Relaxed point defects in Fe2Ni3 (C2/m)

Each is one defect in a periodic cell, named by the atoms that it adds and removes. Nearby atoms may have rearranged, and its site needn't be the most stable one. Unless it was free, the lattice is the bulk crystal's, which may come from another functional.

One interstitial H atom (Fe6HNi9, net moment 23.7 μB), relaxed in r2SCAN with the lattice free:
16
Lattice="3.9228 0 -4.013 3.9897 0 4.0593 -3.9562 -5.2598 -0.0231" pbc="T T T"
Ni -0.033 -5.257 -4.016
Fe 2.387 -1.733 -3.199
Ni 0.791 -3.498 -2.414
Ni -0.809 -5.258 -1.599
Ni 3.105 -3.498 -1.554
Fe 1.535 -1.734 -0.806
Fe 5.491 -0.002 -0.783
Ni -0.008 -3.498 -0.026
Ni 3.956 -1.738 0.043
Fe 2.472 -3.498 0.842
Fe 2.42 -0.002 0.837
H 0.689 -3.498 1.579
Ni 0.821 -1.728 1.619
Ni 4.777 -0.008 1.642
Ni 3.181 -1.738 2.46
Fe 1.579 -3.498 3.267
